Relaxed structures from a DFT study of an N vacancy near the interface of SiO2 on GaN(1-100)

They can include metastable forms and reference structures, such as a clean host or a free molecule. Learned potentials proposed many of the starting structures, and made any amorphous part.

A reaction's end (Ga80H5N79O70Si35, charge +2), relaxed in r2SCAN:
269
Lattice="12.7344 0 0 0 10.3688 0 -0.7418 0.9081 25.2844" pbc="T T T"
N 10.888 4.699 0.411
Ga 10.903 2.728 0.573
N 4.572 4.84 0.625
Ga 10.932 7.935 0.625
Ga 1.392 8.043 0.592
N 10.852 9.887 0.631
N 1.464 10.031 0.589
Ga 1.404 2.795 0.662
N 7.708 4.611 0.69
N 1.394 4.748 0.654
Ga 7.738 8.017 0.666
Ga 4.594 2.884 0.784
Ga 4.551 8.064 0.786
N 4.624 10.015 0.817
Ga 7.732 2.699 0.925
N 7.699 9.983 0.891
Ga 12.477 5.424 1.442
Ga 12.519 0.238 1.467
Ga 9.332 5.362 1.523
N 12.512 2.187 1.56
Ga 6.17 5.427 1.634
Ga 2.966 5.482 1.571
N 9.339 7.31 1.609
N 12.545 7.374 1.575
Ga 9.347 0.211 1.701
Ga 2.987 0.283 1.669
N 2.981 2.233 1.67
N 9.405 2.154 1.715
N 2.92 7.422 1.662
N 6.162 7.37 1.671
Ga 6.152 0.268 1.818
N 6.113 2.206 1.823
N 12.501 4.787 3.336
Ga 12.507 2.825 3.389
N 2.97 4.813 3.424
N 9.34 4.775 3.409
Ga 9.341 7.974 3.433
Ga 12.525 8.01 3.393
N 12.525 9.973 3.364
Ga 9.369 2.823 3.5
Ga 2.967 2.858 3.479
N 6.154 4.804 3.486
Ga 2.942 8.03 3.474
Ga 6.166 8.004 3.494
N 9.349 9.93 3.517
N 2.967 9.986 3.491
Ga 6.152 2.855 3.588
N 6.152 9.952 3.604
Ga 1.35 0.257 4.336
Ga 1.348 5.431 4.302
Ga 10.938 5.419 4.313
Ga 7.772 0.233 4.438
Ga 10.96 0.229 4.354
Ga 4.542 0.257 4.431
N 1.355 2.209 4.369
N 4.536 2.208 4.45
N 7.775 2.191 4.446
N 10.961 2.183 4.402
Ga 4.549 5.444 4.372
Ga 7.767 5.426 4.374
N 1.353 7.382 4.391
N 4.543 7.39 4.404
N 7.762 7.371 4.42
N 10.948 7.369 4.365
Ga 1.359 2.841 6.19
Ga 10.931 2.832 6.214
N 1.36 4.798 6.177
N 4.562 4.804 6.229
N 7.757 4.796 6.233
N 10.924 4.788 6.185
Ga 1.364 8.033 6.196
Ga 4.573 8.033 6.212
Ga 7.756 8.02 6.244
Ga 10.921 8.019 6.176
N 1.366 9.982 6.203
N 10.948 9.969 6.22
Ga 7.766 2.84 6.257
Ga 4.56 2.851 6.251
N 4.546 9.979 6.269
N 7.761 9.97 6.28
Ga 2.944 0.264 7.122
N 2.949 2.21 7.14
N 12.517 2.198 7.15
Ga 2.953 5.43 7.09
Ga 6.163 5.439 7.14
Ga 9.351 5.428 7.139
Ga 12.504 5.418 7.095
N 12.519 7.374 7.142
Ga -0.207 10.621 7.124
Ga 6.153 10.624 7.148
N 6.161 2.21 7.167
N 9.357 2.201 7.186
N 2.955 7.388 7.151
N 6.141 7.392 7.179
N 9.365 7.384 7.166
Ga 9.363 10.617 7.151
Ga 3.101 8.086 8.905
Ga 12.413 8.053 8.905
Ga -0.233 2.819 8.966
Ga 2.965 2.834 8.951
Ga 9.34 2.847 9.013
Ga 6.169 2.864 8.983
N -0.242 4.799 8.965
N 2.956 4.819 8.951
N 6.16 4.821 8.998
N 9.35 4.802 8.998
Ga 6.158 8.04 9.005
Ga 9.352 8.033 8.985
N -0.195 9.958 8.994
N 2.955 9.979 8.985
N 6.144 9.985 8.987
N 9.364 9.984 9.006
H 1.341 7.283 9.616
Ga 1.354 5.348 9.838
N 1.371 2.177 9.864
N 4.563 2.219 9.873
N 10.936 2.207 9.949
Ga 7.765 5.423 9.937
Ga 4.556 5.459 9.881
N 7.761 7.38 9.885
Ga 1.386 10.564 9.949
Ga 4.567 10.631 9.911
Ga 10.945 10.621 9.929
Ga 7.738 10.651 9.875
N 7.74 2.237 9.957
Ga 10.916 5.415 9.953
N 4.5 7.416 10.011
N 10.982 7.378 9.973
Ga 1.39 2.906 11.629
Ga 4.565 2.901 11.671
N 1.361 4.925 11.682
N 4.544 4.865 11.695
Ga 7.776 8.066 11.67
N 4.544 10.011 11.731
N 7.726 10.011 11.677
Ga 7.715 2.874 11.816
Ga 10.937 2.876 11.782
N 7.783 4.817 11.802
N 10.899 4.818 11.806
Ga 10.989 8.017 11.808
N 1.408 9.929 11.783
N 10.975 9.969 11.769
Ga 4.558 8.09 11.891
N 2.957 2.29 12.527
N -0.143 2.183 12.605
N 9.341 2.186 12.646
N 6.234 7.381 12.633
Ga 9.319 10.629 12.589
N 6.092 2.189 12.726
Ga 6.149 5.426 12.664
Ga 2.971 5.491 12.668
N 9.341 7.469 12.683
Ga -0.193 10.608 12.685
Ga 6.153 10.597 12.684
Ga 3.009 10.706 12.713
Ga -0.226 5.357 12.762
Ga 9.332 5.474 12.834
Ga 1.405 8.34 12.882
N -0.277 7.268 13.003
N 3.108 7.431 13.271
H 9.363 2.448 13.635
O 2.813 4.51 14.148
Si 2.894 2.927 14.181
O 5.983 4.463 14.189
O 0.155 9.416 14.186
O 6.069 9.581 14.197
O 9.151 9.856 14.195
H 2.895 10.257 14.168
Si 0.05 2.748 14.265
Si 5.771 2.89 14.343
O -0.216 4.322 14.26
Si 6.378 8.016 14.289
Si 9.212 8.263 14.28
O 9.428 5.118 14.608
Si 12.143 7.989 14.618
O 1.529 2.312 14.791
O 4.276 2.425 14.823
O 7.84 7.67 14.91
O 11.719 1.797 15.023
O 5.273 7.091 15.018
Si 3.7 7.471 15.034
O 10.595 7.925 15.031
O 6.691 2.189 15.425
O 0.133 7.26 15.835
O 3.711 8.93 15.757
O 2.911 6.422 15.955
Si 9.352 4.685 16.165
O 10.318 3.417 16.409
Si 11.331 2.203 16.554
O 7.889 4.147 16.566
Si 7.261 2.698 16.855
O 8.211 1.449 17.152
O 10.732 0.936 17.34
O -0.054 2.711 17.26
O 9.733 5.796 17.266
Si 3.917 9.189 17.371
Si 0.126 7.541 17.464
O 0.462 9.123 17.54
Si 2.832 6.406 17.596
O 2.813 10.323 17.712
O 1.278 6.553 18.02
O 3.646 7.731 18.044
O 5.322 9.642 18.041
O 6.259 2.916 18.081
Si 9.344 1.035 18.186
O 3.484 5.093 18.255
O 11.503 7.295 18.268
Si 1.436 9.984 18.5
Si 10.142 6.507 18.66
Si 0.406 2.499 18.801
O 9.008 10.001 18.827
O 0.746 0.946 19.038
O 1.662 3.428 19.026
O 8.936 7.476 19.112
O 9.463 2.238 19.262
O 4.147 2.756 19.444
Si 3.104 3.975 19.385
Si 5.738 2.524 19.556
O 1.812 9.006 19.701
Si 5.65 9.823 19.652
O 11.969 2.943 19.799
O 6.071 0.991 19.899
Si 8.556 8.854 19.855
O 10.44 5.57 19.961
O 6.945 8.931 20.084
Si 10.596 2.374 20.419
O 4.312 9.517 20.536
O 6.407 3.4 20.746
Si 2.908 8.739 20.844
O 10.871 0.877 20.928
O 3.068 4.613 20.859
O 3.265 7.181 20.88
O 8.149 5.334 21.161
O 5.436 5.783 21.209
O 9.44 9.037 21.215
Si 9.744 5.046 21.338
O 10.044 3.455 21.478
Si 6.674 4.781 21.539
Si 3.839 5.847 21.528
O 12.069 8.964 21.766
Si 10.718 9.88 21.782
O 2.074 9.114 22.165
O 10.34 5.722 22.719
Si 0.586 9.267 22.787
O 3.461 5.791 23.113
O 0.319 10.857 23.104
O 6.682 4.679 23.164
O 10.534 10.411 23.295
O 2.634 0.889 23.834
O 8.217 11.038 23.809
O 8.265 6.609 23.943
O 5.432 11.072 23.876
Si 9.871 6.456 24.091
O 5.622 6.828 24.127
Si 1.097 1.284 24.24
Si 6.891 5.858 24.239
O 0.539 8.409 24.155
Si 9.751 1.03 24.262
O 10.102 2.595 24.351
O 0.785 2.847 24.35
Si 4.031 6.628 24.356
O 10.445 7.914 24.355
H 7.045 8.731 24.444
Si 6.867 1.17 24.526
Si 4.035 1.305 24.483
O 4.084 2.901 24.531
O 3.465 8.107 24.512
O 6.967 2.743 24.65
H 0.685 5.998 24.972

A reaction's end (Ga80H5N79O70Si35, charge +2), relaxed in r2SCAN:
269
Lattice="12.7344 0 0 0 10.3688 0 -0.7418 0.9081 25.2844" pbc="T T T"
N 10.89 4.7 0.409
Ga 10.909 2.728 0.571
N 1.399 4.752 0.648
N 4.578 4.846 0.617
Ga 10.937 7.937 0.621
Ga 1.397 8.047 0.591
N 10.857 9.888 0.632
N 1.47 10.035 0.587
Ga 1.409 2.799 0.659
N 7.712 4.614 0.681
Ga 7.744 8.022 0.66
Ga 4.6 2.89 0.781
Ga 4.558 8.069 0.781
N 4.63 10.021 0.814
Ga 7.738 2.704 0.924
N 7.706 9.989 0.887
Ga 12.481 5.428 1.435
Ga 12.525 0.242 1.466
Ga 9.335 5.366 1.519
N 12.518 2.191 1.559
Ga 6.178 5.433 1.624
Ga 2.972 5.487 1.563
N 9.344 7.314 1.605
N 12.549 7.378 1.571
Ga 9.353 0.215 1.7
Ga 2.993 0.289 1.667
N 2.987 2.239 1.668
N 9.411 2.158 1.715
N 2.928 7.427 1.657
N 6.17 7.377 1.665
Ga 6.158 0.273 1.815
N 6.119 2.21 1.821
N 12.507 4.792 3.33
Ga 12.515 2.83 3.388
N 2.981 4.819 3.416
N 9.348 4.78 3.404
Ga 9.349 7.98 3.43
Ga 12.531 8.017 3.389
N 12.532 9.98 3.362
Ga 9.378 2.828 3.5
Ga 2.976 2.863 3.477
N 6.171 4.809 3.475
Ga 2.952 8.037 3.469
Ga 6.177 8.012 3.489
N 9.358 9.936 3.516
N 2.975 9.992 3.488
Ga 6.162 2.861 3.586
N 6.161 9.959 3.602
Ga 1.358 0.263 4.337
Ga 1.356 5.44 4.288
Ga 10.943 5.427 4.304
Ga 7.781 0.24 4.438
Ga 10.969 0.236 4.355
Ga 4.55 0.263 4.429
N 1.363 2.216 4.368
N 4.545 2.213 4.447
N 7.785 2.199 4.448
N 10.971 2.189 4.405
Ga 7.778 5.433 4.372
Ga 4.568 5.453 4.351
N 1.361 7.389 4.381
N 4.556 7.398 4.397
N 7.771 7.378 4.418
N 10.955 7.376 4.363
Ga 1.37 2.846 6.191
Ga 10.943 2.832 6.22
N 1.372 4.806 6.164
N 4.599 4.801 6.201
N 7.775 4.804 6.234
N 10.924 4.789 6.176
Ga 1.375 8.043 6.186
Ga 4.586 8.048 6.208
Ga 7.769 8.028 6.243
Ga 10.93 8.034 6.177
N 1.374 9.993 6.203
N 10.96 9.983 6.223
Ga 4.57 2.847 6.252
Ga 7.779 2.849 6.26
N 4.555 9.992 6.268
N 7.772 9.978 6.28
Ga 3.001 5.434 7.025
Ga -0.195 0.262 7.136
Ga 2.952 0.269 7.131
Ga 6.164 0.264 7.147
Ga 6.181 5.449 7.136
Ga 9.365 5.439 7.147
Ga 12.495 5.425 7.059
N -0.209 7.384 7.13
N 2.975 7.395 7.126
Ga 9.374 0.258 7.155
N -0.202 2.217 7.168
N 2.956 2.222 7.15
N 6.173 2.218 7.168
N 9.368 2.211 7.194
N 6.153 7.401 7.173
N 9.377 7.394 7.167
N 2.966 4.849 8.917
Ga -0.259 8.037 8.931
Ga 3.039 8.058 8.932
Ga -0.189 2.867 8.985
Ga 2.949 2.874 8.962
Ga 6.174 2.872 8.984
Ga 9.362 2.858 9.022
N 6.173 4.83 8.995
N 9.382 4.814 9.011
N -0.175 4.851 8.981
Ga 9.371 8.046 8.989
Ga 6.161 8.053 9
N -0.184 9.957 8.998
N 2.956 9.972 8.986
N 6.151 9.999 8.986
N 9.377 9.999 9.011
Ga 1.429 5.91 9.359
N 1.383 2.178 9.889
N 4.558 2.235 9.869
Ga 7.78 5.435 9.931
Ga 4.561 5.478 9.865
N 7.773 7.392 9.88
Ga 4.563 10.637 9.9
Ga 10.965 10.632 9.931
Ga 7.746 10.662 9.873
N 7.752 2.248 9.956
N 10.966 2.23 9.961
Ga 10.952 5.435 9.972
N 4.52 7.431 9.998
N 10.991 7.392 9.979
Ga 1.394 10.561 9.954
H 0.842 5.114 11.015
Ga 1.384 2.854 11.663
Ga 4.559 2.902 11.669
N 4.523 4.872 11.682
Ga 7.777 8.076 11.666
N 4.545 10.017 11.725
N 7.726 10.02 11.675
Ga 7.718 2.881 11.812
Ga 10.944 2.878 11.802
N 7.775 4.825 11.795
N 10.905 4.823 11.843
Ga 10.986 8.015 11.815
N 1.405 9.924 11.795
N 10.975 9.97 11.775
N 1.284 4.83 11.887
Ga 4.564 8.096 11.871
N 2.966 2.276 12.548
Ga 6.139 5.436 12.649
N 6.232 7.389 12.629
Ga 9.318 10.635 12.588
N -0.148 2.167 12.652
N 6.093 2.199 12.723
N 9.34 2.192 12.653
Ga 2.978 5.502 12.678
N 9.335 7.477 12.691
Ga -0.198 10.597 12.702
Ga 6.152 10.604 12.678
Ga 3.016 10.692 12.723
Ga 9.307 5.484 12.835
Ga 1.395 8.328 12.887
Ga -0.31 5.334 12.956
N -0.296 7.256 13.042
N 3.102 7.427 13.271
H 9.354 2.448 13.645
O 2.806 4.505 14.146
Si 2.908 2.922 14.196
O 5.976 4.479 14.176
O 0.163 9.411 14.201
O 6.057 9.589 14.193
O 9.141 9.869 14.196
H 2.905 10.245 14.178
Si 0.054 2.696 14.325
Si 5.784 2.903 14.339
Si 6.371 8.024 14.286
Si 9.203 8.276 14.287
O -0.291 4.256 14.404
O 9.379 5.161 14.619
Si 12.132 8.001 14.643
O 1.553 2.306 14.827
O 4.296 2.437 14.838
O 7.83 7.687 14.916
O 5.27 7.094 15.013
Si 3.697 7.467 15.036
O 11.771 1.694 15.075
O 10.583 7.95 15.052
O 6.727 2.224 15.416
O 0.115 7.24 15.845
O 3.704 8.924 15.76
O 2.911 6.416 15.957
Si 9.324 4.664 16.158
O 10.2 3.311 16.26
Si 11.266 2.167 16.55
O 7.857 4.184 16.626
Si 7.231 2.722 16.877
O 8.147 1.46 17.224
O 10.676 0.896 17.332
O -0.202 2.791 17.316
O 9.812 5.713 17.282
Si 3.915 9.184 17.373
Si 0.126 7.526 17.474
O 0.474 9.105 17.528
Si 2.832 6.397 17.6
O 2.818 10.326 17.709
O 1.278 6.536 18.026
O 3.634 7.729 18.049
O 5.323 9.625 18.04
O 6.181 2.928 18.067
Si 9.314 1.033 18.212
O 3.49 5.086 18.26
O 11.507 7.294 18.289
Si 1.432 9.991 18.483
Si 10.153 6.483 18.664
Si 0.367 2.518 18.81
O 8.983 10.008 18.87
O 0.712 0.957 18.968
O 1.649 3.428 18.975
O 8.937 7.463 19.081
O 9.504 2.259 19.252
Si 3.081 3.97 19.384
O 4.113 2.743 19.483
Si 5.708 2.517 19.556
O 1.802 9.04 19.707
Si 5.651 9.811 19.651
O 6.066 0.985 19.884
O 12.005 2.928 19.903
Si 8.55 8.824 19.86
O 10.437 5.562 19.978
O 6.937 8.908 20.089
Si 10.598 2.366 20.45
O 4.31 9.512 20.535
O 6.4 3.393 20.735
Si 2.901 8.744 20.841
O 10.829 0.855 20.939
O 3.021 4.621 20.853
O 3.246 7.183 20.865
O 8.135 5.333 21.157
O 5.41 5.765 21.194
O 9.441 8.987 21.221
Si 9.728 5.037 21.347
O 10.013 3.444 21.495
Si 6.657 4.775 21.529
Si 3.813 5.846 21.517
O 12.069 8.959 21.768
Si 10.705 9.854 21.79
O 2.074 9.111 22.168
O 10.334 5.713 22.721
Si 0.585 9.267 22.788
O 3.45 5.8 23.105
O 0.32 10.859 23.102
O 6.668 4.679 23.155
O 10.532 10.391 23.303
O 2.638 0.895 23.83
O 8.222 11.044 23.805
O 8.264 6.606 23.934
O 5.438 11.081 23.872
Si 9.869 6.454 24.091
O 5.623 6.831 24.114
Si 1.101 1.287 24.237
Si 6.889 5.857 24.23
O 0.538 8.41 24.156
Si 9.758 1.028 24.262
O 10.115 2.59 24.349
O 0.789 2.85 24.347
Si 4.032 6.634 24.347
O 10.445 7.91 24.353
H 7.052 8.733 24.439
Si 6.873 1.178 24.523
Si 4.04 1.311 24.48
O 4.089 2.906 24.528
O 3.47 8.114 24.506
O 6.978 2.75 24.648
H 0.689 6 24.966

A reaction's end (Ga80H5N79O70Si35, charge +2), relaxed in HSE06:
269
Lattice="12.7344 0 0 0 10.3688 0 -0.7418 0.9081 25.2844" pbc="T T T"
N 10.887 4.694 0.42
Ga 10.901 2.721 0.58
N 4.571 4.831 0.63
Ga 10.929 7.929 0.633
Ga 1.39 8.04 0.593
N 10.851 9.882 0.637
N 1.461 10.028 0.597
Ga 1.401 2.789 0.668
N 7.708 4.605 0.697
N 1.392 4.742 0.661
Ga 7.734 8.013 0.674
Ga 4.591 2.875 0.789
Ga 4.55 8.054 0.789
N 4.621 10.007 0.822
Ga 7.728 2.691 0.924
N 7.696 9.98 0.897
Ga 12.476 5.42 1.447
Ga 12.516 0.234 1.472
Ga 9.331 5.358 1.527
N 12.509 2.183 1.565
Ga 6.168 5.421 1.635
Ga 2.965 5.476 1.574
N 9.337 7.306 1.613
N 12.545 7.371 1.579
Ga 9.345 0.207 1.702
Ga 2.985 0.279 1.671
N 2.979 2.228 1.675
N 9.4 2.15 1.717
N 2.918 7.417 1.664
N 6.159 7.365 1.676
Ga 6.147 0.264 1.819
N 6.112 2.201 1.826
N 12.5 4.784 3.341
Ga 12.506 2.821 3.392
N 2.969 4.809 3.427
N 9.339 4.772 3.412
Ga 9.339 7.97 3.435
Ga 12.524 8.007 3.396
N 12.523 9.97 3.368
Ga 9.366 2.82 3.501
Ga 2.966 2.853 3.482
N 6.153 4.8 3.488
Ga 2.941 8.026 3.474
Ga 6.164 8 3.496
N 9.347 9.927 3.518
N 2.965 9.982 3.493
Ga 6.151 2.851 3.589
N 6.149 9.948 3.605
Ga 1.349 0.253 4.338
Ga 1.347 5.427 4.304
Ga 10.936 5.415 4.315
Ga 7.77 0.229 4.438
Ga 10.957 0.226 4.355
Ga 4.541 0.252 4.432
N 1.354 2.207 4.371
N 7.773 2.188 4.448
N 10.958 2.18 4.403
Ga 4.549 5.44 4.372
Ga 7.765 5.422 4.375
N 1.352 7.379 4.392
N 4.542 7.386 4.405
N 7.76 7.368 4.421
N 10.947 7.366 4.365
N 4.535 2.205 4.451
Ga 1.359 2.839 6.191
Ga 10.929 2.83 6.213
N 1.36 4.796 6.179
N 4.562 4.802 6.23
N 7.756 4.793 6.234
N 10.923 4.786 6.187
Ga 1.364 8.03 6.196
Ga 4.572 8.029 6.211
Ga 7.755 8.017 6.243
Ga 10.92 8.016 6.175
N 1.365 9.979 6.204
N 10.946 9.966 6.22
Ga 4.559 2.848 6.251
Ga 7.765 2.837 6.257
N 4.545 9.976 6.269
N 7.759 9.967 6.279
Ga 2.944 0.262 7.12
N 2.948 2.208 7.14
N 12.516 2.197 7.148
Ga 2.953 5.428 7.089
Ga 6.162 5.435 7.14
Ga 9.35 5.425 7.139
Ga 12.504 5.416 7.094
N 12.519 7.373 7.141
Ga -0.208 10.619 7.121
Ga 6.152 10.62 7.146
Ga 9.362 10.614 7.149
N 6.16 2.208 7.167
N 9.355 2.199 7.185
N 2.954 7.386 7.15
N 6.14 7.39 7.178
N 9.364 7.382 7.165
N 2.958 4.816 8.949
Ga 3.103 8.085 8.901
Ga 12.408 8.055 8.899
Ga -0.234 2.816 8.963
Ga 2.967 2.83 8.95
Ga 9.339 2.845 9.011
Ga 6.168 2.862 8.982
N -0.242 4.798 8.964
N 6.16 4.819 8.998
N 9.35 4.8 8.998
Ga 6.158 8.036 9.003
Ga 9.35 8.03 8.984
N -0.196 9.958 8.99
N 2.954 9.977 8.983
N 6.143 9.982 8.984
N 9.362 9.982 9.002
H 1.345 7.292 9.616
Ga 1.356 5.332 9.835
N 1.371 2.179 9.864
N 4.563 2.217 9.874
N 10.936 2.207 9.945
Ga 7.765 5.42 9.937
Ga 4.556 5.457 9.879
N 7.761 7.378 9.883
Ga 1.385 10.564 9.943
Ga 4.567 10.629 9.907
Ga 7.737 10.649 9.87
Ga 10.944 10.62 9.923
N 7.739 2.236 9.954
Ga 10.916 5.414 9.951
N 4.499 7.415 10.008
N 10.982 7.378 9.969
Ga 1.388 2.905 11.63
Ga 4.567 2.899 11.672
N 1.363 4.923 11.677
N 4.543 4.863 11.692
Ga 7.776 8.065 11.666
N 4.544 10.008 11.726
N 7.725 10.008 11.67
Ga 7.715 2.872 11.813
Ga 10.937 2.876 11.777
N 7.785 4.815 11.803
N 10.9 4.819 11.803
Ga 10.99 8.017 11.804
N 1.406 9.929 11.774
N 10.975 9.969 11.762
Ga 4.559 8.087 11.887
N 2.956 2.287 12.523
N -0.146 2.182 12.604
N 9.342 2.182 12.636
N 6.234 7.377 12.625
Ga 9.319 10.625 12.579
N 6.094 2.185 12.727
Ga 6.149 5.42 12.661
Ga 2.972 5.486 12.667
N 9.341 7.468 12.675
Ga -0.192 10.608 12.673
Ga 6.153 10.593 12.677
Ga 3.007 10.705 12.701
Ga -0.223 5.36 12.754
Ga 9.334 5.475 12.833
Ga 1.408 8.347 12.883
N -0.272 7.272 12.996
N 3.109 7.431 13.261
H 9.366 2.438 13.624
O 2.815 4.501 14.142
Si 2.893 2.921 14.175
O -0.201 4.324 14.246
O 5.974 4.454 14.179
O 0.153 9.416 14.171
O 6.071 9.573 14.184
O 9.145 9.853 14.181
H 2.877 10.235 14.157
Si 0.053 2.753 14.26
Si 5.766 2.885 14.343
Si 6.379 8.012 14.278
Si 9.21 8.263 14.268
O 9.436 5.128 14.61
Si 12.141 7.995 14.607
O 1.529 2.308 14.781
O 4.272 2.415 14.812
O 7.84 7.67 14.897
O 11.717 1.823 15.028
O 5.275 7.088 15.004
Si 3.707 7.475 15.023
O 10.595 7.935 15.013
O 6.672 2.197 15.442
O 3.727 8.928 15.75
O 0.125 7.28 15.832
O 2.91 6.43 15.936
Si 9.353 4.702 16.165
O 10.329 3.446 16.422
O 7.889 4.159 16.548
Si 11.336 2.23 16.559
Si 7.261 2.717 16.858
O 8.223 1.48 17.151
O 10.737 0.962 17.34
O -0.045 2.726 17.263
O 9.716 5.808 17.276
Si 3.919 9.184 17.365
Si 0.121 7.545 17.461
Si 2.828 6.407 17.575
O 0.455 9.121 17.559
O 2.809 10.312 17.692
O 1.277 6.555 18
O 3.644 7.726 18.028
O 5.313 9.637 18.05
O 6.28 2.942 18.096
Si 9.351 1.052 18.183
O 3.475 5.096 18.234
O 11.504 7.286 18.265
Si 1.444 9.985 18.499
Si 10.137 6.517 18.664
Si 0.417 2.504 18.799
O 9.006 10.013 18.805
O 0.763 0.953 19.026
O 1.669 3.432 19.032
O 8.942 7.496 19.116
O 9.474 2.235 19.276
O 4.156 2.782 19.438
Si 3.107 3.991 19.377
Si 5.742 2.54 19.56
O 1.835 9.019 19.702
Si 5.649 9.834 19.655
O 11.981 2.944 19.796
Si 8.56 8.877 19.845
O 6.059 1.004 19.89
O 10.433 5.587 19.968
O 6.952 8.955 20.079
Si 10.612 2.381 20.423
O 4.321 9.529 20.55
O 6.405 3.402 20.76
O 3.073 4.64 20.844
O 10.893 0.892 20.942
O 3.284 7.201 20.904
Si 2.918 8.754 20.855
O 8.153 5.325 21.168
O 5.444 5.782 21.221
O 9.445 9.069 21.2
Si 9.747 5.052 21.342
O 10.064 3.467 21.476
Si 6.679 4.78 21.549
Si 3.848 5.857 21.533
O 12.067 8.973 21.773
Si 10.722 9.895 21.784
O 2.069 9.128 22.163
O 10.334 5.722 22.728
Si 0.584 9.272 22.791
O 3.471 5.783 23.115
O 0.315 10.857 23.116
O 6.693 4.683 23.173
O 10.524 10.412 23.297
O 2.628 0.887 23.846
O 8.212 11.031 23.823
O 5.426 11.063 23.886
O 8.267 6.61 23.962
Si 9.871 6.452 24.103
O 5.623 6.821 24.14
Si 6.894 5.858 24.25
O 0.544 8.413 24.155
Si 9.745 1.025 24.271
Si 1.095 1.281 24.25
O 10.091 2.586 24.363
O 0.782 2.841 24.36
Si 4.033 6.616 24.363
O 10.448 7.903 24.37
H 7.033 8.731 24.446
Si 6.86 1.162 24.533
Si 4.031 1.297 24.491
O 4.08 2.888 24.541
O 3.466 8.09 24.522
O 6.955 2.732 24.653
H 0.682 5.987 24.98
